Relaxed crystal structures

CaMg(AsO4)F (C2/c), relaxed in r2SCAN+rVV10:
{"group": "C2/c", "cell": {"a": 6.666, "b": 8.925, "c": 7.019, "beta": 113.36}, "sites": [["Ca", "4e", 0, 0.333, 0.25], ["Mg", "4a", 0, 0, 0], ["As", "4e", 0, 0.6791, 0.25], ["O", "8f", 0.1146, 0.2146, 0.6202], ["O", "8f", 0.1789, 0.4374, 0.9256], ["F", "4e", 0, 0.0824, 0.25]]}

NaAl(AsO4)F (C2/c), relaxed in r2SCAN+rVV10:
{"group": "C2/c", "cell": {"a": 6.538, "b": 8.481, "c": 6.973, "beta": 115.35}, "sites": [["Na", "4e", 0, 0.3295, 0.25], ["Al", "4a", 0, 0, 0], ["As", "4e", 0, 0.6859, 0.25], ["O", "8f", 0.1046, 0.2026, 0.6119], ["O", "8f", 0.199, 0.4359, 0.9182], ["F", "4e", 0, 0.0669, 0.25]]}

NaSnO(AsO4) (C2/c), relaxed in r2SCAN+rVV10:
{"group": "C2/c", "cell": {"a": 6.804, "b": 8.971, "c": 7.201, "beta": 113.86}, "sites": [["Na", "4e", 0, 0.3316, 0.25], ["Sn", "4a", 0, 0, 0], ["As", "4e", 0, 0.6808, 0.25], ["O", "4e", 0, 0.0829, 0.25], ["O", "8f", 0.1136, 0.212, 0.6267], ["O", "8f", 0.1785, 0.4337, 0.9227]]}
